Relaxed structures from a DFT study of the Σ59 (7-13)[11-2] symmetric tilt grain boundary in diamond-cubic Si

They can include metastable forms and reference structures, such as a clean host or a free molecule. Learned potentials proposed many of the starting structures, and made any amorphous part.

One form of the boundary (Si92), relaxed in r2SCAN:
92
Lattice="6.6678 0 0 1.1113 8.5361 0 0 0 32.7005" pbc="T T T"
Si 5.373 4.494 0.261
Si 2.042 7.562 0.465
Si 4.259 8.165 0.985
Si 6.479 2.626 1.18
Si 2.026 3.224 1.724
Si 5.384 6.278 1.809
Si 0.934 6.828 2.406
Si 3.137 1.34 2.617
Si 5.373 1.893 3.116
Si 2.021 4.956 3.351
Si 4.263 5.562 3.73
Si 6.491 0.008 4.008
Si 2.032 0.627 4.593
Si 5.391 3.708 4.598
Si 0.889 4.238 5.35
Si 4.248 7.225 5.379
Si 6.47 7.786 5.927
Si 2.056 2.369 6.232
Si 4.328 3.042 6.527
Si 0.848 5.959 7.025
Si 5.403 1.137 7.285
Si 3.132 6.402 7.289
Si 0.861 1.507 8.127
Si 4.298 4.621 8.285
Si 3.191 8.148 8.771
Si 4.066 0.854 9.097
Si 6.299 5.705 9.152
Si 3.493 3.027 9.866
Si 1.257 2.485 10.253
Si 5.841 7.71 10.502
Si 6.778 4.327 11.039
Si 3.57 7.422 11.02
Si 4.627 3.709 11.756
Si 1.372 0.759 11.898
Si 5.852 0.041 12.383
Si 3.447 5.596 12.524
Si 1.239 5.026 13.024
Si 4.676 1.929 13.277
Si 2.442 1.444 13.849
Si 6.853 6.891 13.993
Si 4.606 6.332 14.469
Si 1.293 3.32 14.664
Si 5.76 2.694 15.219
Si 3.512 8.197 15.392
Si 1.291 7.625 15.934
Si 4.64 4.593 16.091
Si 2.406 4.042 16.611
Si 5.737 0.974 16.816
Si 3.52 0.371 17.335
Si 1.3 5.91 17.53
Si 5.753 5.312 18.074
Si 2.395 2.258 18.159
Si 6.845 1.708 18.756
Si 4.643 7.197 18.967
Si 2.406 6.643 19.467
Si 5.759 3.58 19.701
Si 3.516 2.974 20.081
Si 1.288 8.528 20.359
Si 2.388 4.828 20.948
Si 5.747 7.909 20.943
Si 3.532 1.311 21.729
Si 6.89 4.298 21.7
Si 1.309 0.75 22.277
Si 5.723 6.167 22.582
Si 3.451 5.495 22.878
Si 6.931 2.577 23.375
Si 4.647 2.134 23.639
Si 2.376 7.399 23.635
Si 6.919 7.03 24.477
Si 3.481 3.915 24.635
Si 4.588 0.388 25.122
Si 3.713 7.682 25.448
Si 1.48 2.831 25.502
Si 4.286 5.509 26.216
Si 6.522 6.051 26.603
Si 1.938 0.826 26.853
Si 4.209 1.114 27.371
Si 1.001 4.209 27.389
Si 3.152 4.827 28.107
Si 6.407 7.777 28.249
Si 1.928 8.495 28.734
Si 4.332 2.94 28.874
Si 6.541 3.51 29.375
Si 3.104 6.607 29.627
Si 5.337 7.092 30.2
Si 0.926 1.645 30.343
Si 3.174 2.204 30.819
Si 6.486 5.216 31.015
Si 2.019 5.842 31.57
Si 4.267 0.34 31.742
Si 6.488 0.911 32.285
Si 3.139 3.943 32.441

One form of the boundary (Si176), relaxed in r2SCAN:
176
Lattice="7.7791 8.5361 0 -5.5565 8.5361 0 0 0 31.5489" pbc="T T T"
Si 2.78 3.999 0.027
Si 3.87 12.546 0.127
Si -0.536 13.062 0.543
Si -1.669 4.537 0.642
Si 1.654 7.604 0.774
Si 2.791 16.107 0.768
Si -2.766 8.162 1.308
Si 3.883 8.164 1.293
Si -0.569 2.66 1.52
Si 0.555 11.227 1.533
Si 1.651 3.292 1.965
Si 5.029 6.269 2.097
Si 2.774 11.819 2.061
Si -1.667 6.267 2.246
Si 1.672 15.39 2.741
Si 0.55 6.887 2.767
Si -2.751 9.972 2.798
Si 3.889 9.908 2.859
Si -0.571 10.53 3.503
Si 6.079 10.47 3.479
Si 1.648 4.973 3.614
Si 2.757 13.508 3.702
Si 3.941 5.499 4.002
Si -2.801 5.554 4.223
Si 7.263 8.621 4.329
Si 0.538 8.653 4.374
Si -3.817 9.291 4.716
Si 2.784 9.177 4.773
Si -1.797 3.607 5.165
Si -0.537 12.257 5.156
Si 0.402 4.216 5.515
Si 3.937 7.281 5.468
Si -2.692 7.449 5.631
Si 1.738 12.687 5.692
Si 6.067 7.804 6.198
Si 1.679 2.45 6.35
Si -0.547 8.009 6.384
Si 2.844 10.712 6.529
Si 0.547 6 7.006
Si 2.898 6.062 7.107
Si -1.987 12.293 7.074
Si 1.713 14.573 7.081
Si 5.049 11.259 7.252
Si -4.094 7.309 7.44
Si 0.792 1.076 8.04
Si 6.238 9.319 7.995
Si -0.43 9.319 8.45
Si 1.903 9.612 8.404
Si 2.573 7.309 9.004
Si -1.619 11.259 9.193
Si -3.769 6.062 9.337
Si 0.602 6.037 9.363
Si 4.68 12.293 9.371
Si 1.658 14.536 9.439
Si 1.733 2.176 9.915
Si 6.12 8.009 10.06
Si 2.79 10.986 10.094
Si -0.6 7.804 10.246
Si 0.626 4.151 10.753
Si 3.976 7.449 10.813
Si 1.513 12.752 10.93
Si -2.731 7.281 10.977
Si -1.649 3.721 11.288
Si -0.685 12.143 11.279
Si -3.884 9.177 11.671
Si 2.851 9.291 11.729
Si 0.595 8.621 12.115
Si 7.206 8.653 12.071
Si 3.867 5.554 12.222
Si -2.727 5.499 12.442
Si 1.646 4.972 12.742
Si 2.759 13.509 12.83
Si 6.097 10.53 12.941
Si -0.589 10.47 12.965
Si -2.779 9.908 13.585
Si 3.917 9.972 13.646
Si 0.561 6.854 13.703
Si 1.661 15.423 13.677
Si 5.001 6.267 14.198
Si -1.639 6.269 14.347
Si 1.663 3.283 14.383
Si 2.762 11.828 14.48
Si -0.556 2.691 14.911
Si 0.542 11.196 14.925
Si 3.902 8.162 15.136
Si -2.785 8.164 15.152
Si 1.679 7.571 15.676
Si 2.765 16.141 15.67
Si -0.557 13.073 15.802
Si -1.647 4.526 15.901
Si 2.759 4.01 16.318
Si 3.891 12.535 16.417
Si -0.568 0.965 16.543
Si 0.569 9.468 16.549
Si -1.66 8.908 17.067
Si 4.988 8.91 17.083
Si 1.667 5.845 17.307
Si 2.792 14.412 17.294
Si 0.572 13.78 17.739
Si -0.552 5.253 17.835
Si -2.806 10.803 17.872
Si 3.89 10.806 18.021
Si 0.55 1.682 18.516
Si 1.673 10.185 18.542
Si 4.973 7.1 18.573
Si -1.667 7.164 18.633
Si 2.794 6.542 19.278
Si -3.856 6.602 19.254
Si 0.575 12.099 19.388
Si -0.535 3.564 19.477
Si -1.719 11.573 19.777
Si 5.024 11.518 19.997
Si 1.684 8.419 20.148
Si -5.04 8.451 20.104
Si 6.04 7.781 20.49
Si -0.561 7.895 20.548
Si 2.76 4.815 20.93
Si 4.019 13.465 20.94
Si -1.714 9.791 21.242
Si 1.821 12.856 21.289
Si 4.915 9.623 21.406
Si 0.485 4.386 21.466
Si -3.845 9.268 21.972
Si 0.544 14.622 22.125
Si 2.77 9.063 22.159
Si -0.622 6.36 22.303
Si 4.21 4.779 22.848
Si 1.676 11.072 22.78
Si 0.509 2.499 22.855
Si -0.676 11.01 22.882
Si -2.826 5.813 23.026
Si 6.317 9.763 23.214
Si -4.015 7.753 23.769
Si 1.431 15.997 23.814
Si 0.32 7.46 24.179
Si 2.652 7.753 24.224
Si -0.351 9.763 24.779
Si 3.841 5.813 24.967
Si -2.458 4.779 25.145
Si 1.621 11.035 25.138
Si 5.992 11.01 25.111
Si 0.564 2.536 25.213
Si 0.49 14.896 25.69
Si -3.898 9.063 25.834
Si -0.568 6.086 25.868
Si 2.823 9.268 26.021
Si 1.596 12.922 26.527
Si -1.753 9.623 26.588
Si 0.71 4.32 26.704
Si 4.954 9.791 26.751
Si 2.908 4.929 27.053
Si 3.871 13.351 27.063
Si 6.106 7.895 27.446
Si -0.628 7.781 27.503
Si -4.984 8.419 27.845
Si 1.628 8.451 27.889
Si -1.644 11.518 27.996
Si 4.949 11.573 28.216
Si 0.577 12.1 28.517
Si -0.537 3.563 28.605
Si -3.874 6.542 28.715
Si 2.812 6.602 28.739
Si -1.695 7.1 29.421
Si 5.001 7.164 29.36
Si 0.561 1.649 29.451
Si 1.662 10.218 29.477
Si -2.778 10.806 29.973
Si 3.862 10.803 30.121
Si 0.56 13.789 30.158
Si -0.539 5.244 30.254
Si 1.681 5.876 30.699
Si 2.779 14.381 30.686
Si -1.679 8.91 30.911
Si 5.008 8.908 30.926
Si -0.542 0.932 31.445
Si 0.543 9.501 31.451

One form of the boundary (Si88), relaxed in r2SCAN:
88
Lattice="6.6678 0 0 1.1113 8.5361 0 0 0 31.5386" pbc="T T T"
Si 2.703 3.98 0.119
Si 4.943 4.51 0.635
Si 1.579 7.583 0.838
Si 3.8 8.187 1.33
Si 6.029 2.663 1.593
Si 1.589 3.266 2.075
Si 4.947 6.292 2.149
Si 7.136 6.877 2.832
Si 2.702 1.371 2.919
Si 4.889 1.938 3.542
Si 1.562 4.97 3.717
Si 3.842 5.571 4.062
Si 6.056 0.108 4.457
Si 1.649 0.676 4.875
Si 4.811 3.696 5.117
Si 7.016 4.153 5.639
Si 3.947 7.318 5.606
Si 6.059 7.955 6.439
Si 1.598 2.341 6.54
Si 3.496 3.718 7.129
Si 7.175 5.972 7.093
Si 2.858 6.033 7.168
Si 0.804 1.072 8.413
Si 5.14 0.781 8.479
Si 2.602 7.306 9.054
Si 4.012 2.745 9.246
Si 7.289 6.072 9.446
Si 1.829 2.299 10.106
Si 6.113 7.86 10.306
Si 0.685 4.218 10.866
Si 3.943 7.403 10.923
Si 5.089 3.636 11.253
Si 1.753 0.716 11.82
Si 6.182 0.097 12.199
Si 3.964 5.495 12.274
Si 1.736 4.977 12.84
Si 5.061 1.99 13.007
Si 2.878 1.43 13.696
Si 7.31 6.865 13.763
Si 5.082 6.247 14.245
Si 1.725 3.306 14.485
Si 6.181 2.69 14.984
Si 3.984 8.14 15.17
Si 1.754 7.592 15.733
Si 5.076 4.556 15.889
Si 2.836 4.026 16.404
Si 6.2 0.953 16.607
Si 3.979 0.349 17.099
Si 1.75 5.873 17.362
Si 6.19 5.27 17.844
Si 2.832 2.244 17.918
Si 0.643 1.659 18.601
Si 5.077 7.165 18.688
Si 2.89 6.598 19.311
Si 6.217 3.566 19.486
Si 3.938 2.965 19.832
Si 1.723 8.428 20.227
Si 6.13 7.86 20.644
Si 2.968 4.84 20.887
Si 3.832 1.219 21.375
Si 0.763 4.383 21.408
Si 1.72 0.581 22.208
Si 6.181 6.195 22.309
Si 4.921 2.503 22.938
Si 0.604 2.564 22.862
Si 4.283 4.818 22.898
Si 6.975 7.464 24.182
Si 2.639 7.755 24.248
Si 5.177 1.23 24.823
Si 3.767 5.791 25.015
Si 0.49 2.464 25.215
Si 5.95 6.237 25.875
Si 1.667 0.676 26.075
Si 7.094 4.318 26.636
Si 3.836 1.133 26.692
Si 2.69 4.9 27.022
Si 6.026 7.82 27.589
Si 3.815 3.041 28.043
Si 1.597 8.439 27.968
Si 6.043 3.559 28.609
Si 2.718 6.546 28.777
Si 0.469 1.671 29.533
Si 4.901 7.106 29.465
Si 2.697 2.289 30.015
Si 6.054 5.23 30.254
Si 1.598 5.846 30.754
Si 3.795 0.396 30.939
Si 6.025 0.944 31.503

One form of the boundary (Si88), relaxed in r2SCAN:
88
Lattice="6.6678 0 0 1.1113 8.5361 0 0 0 31.0432" pbc="T T T"
Si 2.713 1.825 0.311
Si 6.017 4.859 0.501
Si 1.605 5.384 0.951
Si 4.975 8.48 1.093
Si 6.076 0.459 1.736
Si 2.674 3.54 1.961
Si 4.882 4.146 2.471
Si 1.668 7.063 2.559
Si 3.869 7.755 2.999
Si 6.057 2.268 3.256
Si 1.573 2.806 3.965
Si 4.974 5.955 3.995
Si 7.244 6.227 4.48
Si 2.709 0.884 4.652
Si 4.939 1.431 5.091
Si 1.307 4.311 5.819
Si 7.225 8.075 5.82
Si 4.147 6.398 6.178
Si 2.752 8.283 6.419
Si 4.657 2.674 7.023
Si 3.255 4.525 7.154
Si 5.841 7.39 7.497
Si 6.664 3.672 7.745
Si 4.034 0.886 8.434
Si 1.808 0.336 8.704
Si 6.107 5.637 8.97
Si 3.838 5.119 9.405
Si 0.63 2.183 9.513
Si 5.17 1.548 10.301
Si 2.808 7.05 10.255
Si 7.287 6.416 10.863
Si 3.947 3.422 11.037
Si 1.728 2.847 11.511
Si 6.183 8.29 11.79
Si 3.932 7.739 12.24
Si 0.644 4.709 12.479
Si 5.067 4.159 12.958
Si 1.704 1.093 13.099
Si 6.176 0.497 13.716
Si 3.956 6.012 13.87
Si 1.747 5.435 14.444
Si 5.058 2.41 14.533
Si 2.831 1.816 15.046
Si 7.281 7.323 15.32
Si 5.066 6.711 15.833
Si 1.762 3.677 16.022
Si 6.174 3.152 16.473
Si 2.804 0.056 16.614
Si 1.703 8.077 17.258
Si 5.105 4.996 17.483
Si 2.897 4.39 17.992
Si 6.111 1.473 18.081
Si 3.91 0.781 18.52
Si 1.722 6.268 18.778
Si 2.805 2.581 19.516
Si 6.206 5.73 19.486
Si 0.535 2.309 20.002
Si 5.07 7.652 20.173
Si 2.84 7.105 20.613
Si 0.554 0.461 21.342
Si 6.472 4.225 21.341
Si 3.632 2.138 21.699
Si 5.028 0.253 21.94
Si 3.122 5.862 22.545
Si 4.524 4.012 22.676
Si 1.938 1.146 23.019
Si 1.115 4.864 23.267
Si 3.745 7.65 23.955
Si 5.972 8.2 24.225
Si 1.672 2.899 24.491
Si 3.942 3.417 24.927
Si 7.149 6.353 25.034
Si 4.971 1.486 25.776
Si 2.609 6.988 25.823
Si 0.492 2.12 26.385
Si 3.832 5.114 26.558
Si 6.051 5.689 27.033
Si 1.596 0.246 27.312
Si 3.847 0.797 27.762
Si 7.135 3.827 28.001
Si 2.712 4.377 28.48
Si 6.075 7.443 28.62
Si 1.603 8.039 29.237
Si 3.823 2.524 29.392
Si 6.032 3.101 29.965
Si 2.721 6.126 30.055
Si 4.948 6.72 30.568
Si 0.498 1.213 30.841

The cleaved cell (Si92, net moment 2 μB), relaxed in r2SCAN:
92
Lattice="6.6678 0 0 1.1113 8.5361 0 0 0 45.7005" pbc="T T F"
Si 6.72 4.906 6.986
Si 5.894 7.137 7.158
Si 3.684 7.509 7.507
Si 1.408 0.965 7.598
Si 4.95 3.994 8.094
Si 6.001 0.141 8.384
Si 3.338 5.537 8.645
Si 1.132 5 9.114
Si 4.705 1.949 9.227
Si 2.449 1.39 9.698
Si 6.85 6.939 10.029
Si 4.627 6.324 10.544
Si 1.298 3.242 10.661
Si 5.762 2.682 11.237
Si 3.522 8.229 11.369
Si 1.309 7.655 11.963
Si 4.659 4.575 12.139
Si 2.415 4.008 12.603
Si 5.727 0.975 12.845
Si 3.518 0.363 13.34
Si 1.315 5.895 13.52
Si 5.774 5.304 14.105
Si 2.401 2.25 14.175
Si 6.851 1.712 14.773
Si 4.649 7.189 14.975
Si 2.416 6.626 15.467
Si 5.771 3.576 15.731
Si 3.527 2.968 16.094
Si 1.297 8.515 16.361
Si 2.396 4.821 16.962
Si 5.756 7.902 16.951
Si 3.543 1.304 17.742
Si 6.903 4.293 17.723
Si 1.319 0.741 18.284
Si 5.733 6.162 18.595
Si 3.462 5.488 18.891
Si 6.943 2.567 19.391
Si 2.385 7.393 19.646
Si 4.659 2.128 19.652
Si 6.928 7.024 20.488
Si 3.492 3.908 20.651
Si 4.598 0.382 21.131
Si 1.491 2.824 21.52
Si 3.721 7.68 21.459
Si 4.294 5.507 22.231
Si 6.53 6.044 22.613
Si 1.951 0.822 22.868
Si 4.223 1.107 23.38
Si 1.009 4.205 23.404
Si 3.16 4.821 24.122
Si 6.42 7.768 24.258
Si 1.939 8.487 24.746
Si 4.345 2.931 24.881
Si 6.55 3.508 25.391
Si 3.114 6.602 25.644
Si 5.35 7.083 26.209
Si 0.934 1.641 26.355
Si 3.186 2.187 26.82
Si 6.496 5.213 27.038
Si 2.026 5.84 27.589
Si 4.277 0.323 27.757
Si 6.494 0.909 28.296
Si 3.158 3.932 28.427
Si 5.379 4.489 28.985
Si 2.044 7.566 29.186
Si 4.269 8.139 29.702
Si 6.49 2.624 29.896
Si 2.05 3.205 30.394
Si 5.381 6.251 30.565
Si 0.925 6.834 31.123
Si 3.153 1.326 31.311
Si 5.38 1.89 31.834
Si 2.05 4.954 31.98
Si 4.263 5.54 32.515
Si 6.486 0.012 32.743
Si 2.039 0.596 33.267
Si 5.387 3.665 33.371
Si 0.94 4.222 33.931
Si 4.269 7.244 34.154
Si 6.484 7.812 34.696
Si 1.994 2.336 34.858
Si 4.244 2.916 35.287
Si 0.997 5.955 35.563
Si 5.394 1.055 36.235
Si 3.206 6.565 36.153
Si 0.932 1.636 36.871
Si 4.311 4.628 36.948
Si 6.617 4.76 37.267
Si 3.658 1.01 37.758
Si 2.952 8.193 37.857
Si 3.064 3.189 38.286
Si 0.788 3.184 38.715

The cleaved cell (Si92, net moment 0.8 μB), relaxed in r2SCAN:
92
Lattice="6.6678 0 0 1.1113 8.5361 0 0 0 45.7005" pbc="T T F"
Si 6.108 7.035 7.104
Si 1.927 3 7.198
Si 6.607 4.589 7.718
Si 4.009 7.458 7.917
Si 4.278 3.67 8.187
Si 1.471 0.842 8.307
Si 5.859 0.029 8.774
Si 3.384 5.594 9.181
Si 4.663 1.912 9.734
Si 1.147 5.031 9.719
Si 2.464 1.375 10.386
Si 6.858 6.987 10.566
Si 4.626 6.348 11.075
Si 1.316 3.264 11.251
Si 5.76 2.675 11.72
Si 3.507 8.189 11.986
Si 1.287 7.652 12.524
Si 4.67 4.573 12.654
Si 2.43 4.019 13.18
Si 5.726 0.997 13.375
Si 3.525 0.377 13.914
Si 1.308 5.897 14.083
Si 5.769 5.297 14.643
Si 2.405 2.26 14.746
Si 6.847 1.724 15.316
Si 4.654 7.188 15.529
Si 2.416 6.637 16.021
Si 5.768 3.582 16.283
Si 3.528 2.977 16.662
Si 1.296 8.528 16.909
Si 2.397 4.833 17.52
Si 5.758 7.906 17.506
Si 3.544 1.308 18.301
Si 6.903 4.303 18.275
Si 1.317 0.751 18.835
Si 5.734 6.17 19.152
Si 3.462 5.499 19.449
Si 6.944 2.577 19.944
Si 4.66 2.136 20.21
Si 2.384 7.405 20.201
Si 6.929 7.033 21.043
Si 3.492 3.918 21.207
Si 4.6 0.39 21.69
Si 3.721 7.691 22.014
Si 1.492 2.833 22.076
Si 4.293 5.519 22.786
Si 6.531 6.053 23.166
Si 1.952 0.831 23.426
Si 4.226 1.114 23.937
Si 1.01 4.216 23.959
Si 3.16 4.834 24.678
Si 6.422 7.773 24.814
Si 1.94 8.497 25.305
Si 4.348 2.944 25.43
Si 6.551 3.521 25.946
Si 3.113 6.612 26.206
Si 5.354 7.084 26.764
Si 0.936 1.657 26.908
Si 3.19 2.2 27.365
Si 6.497 5.215 27.608
Si 2.025 5.852 28.157
Si 4.283 0.334 28.294
Si 6.493 0.929 28.848
Si 3.163 3.939 28.977
Si 5.381 4.488 29.562
Si 2.039 7.595 29.745
Si 4.275 8.151 30.23
Si 6.49 2.614 30.481
Si 2.057 3.211 30.937
Si 5.38 6.275 31.118
Si 0.914 6.874 31.688
Si 3.168 1.326 31.836
Si 5.384 1.872 32.436
Si 2.054 4.992 32.484
Si 4.255 5.574 33.065
Si 7.587 8.516 33.4
Si 2.062 0.575 33.773
Si 5.367 3.7 33.914
Si 0.932 4.28 34.401
Si 4.279 7.253 34.739
Si 1.978 2.384 35.232
Si 6.48 7.741 35.416
Si 4.179 3.017 35.825
Si 1.072 5.799 36.219
Si 5.177 1.134 36.846
Si 3.234 6.633 36.761
Si 0.76 1.866 37.178
Si 4.384 4.641 37.593
Si 7.07 4.169 37.911
Si 3.321 1.269 38.349
Si 2.676 8.379 38.38
Si 2.617 3.524 38.597
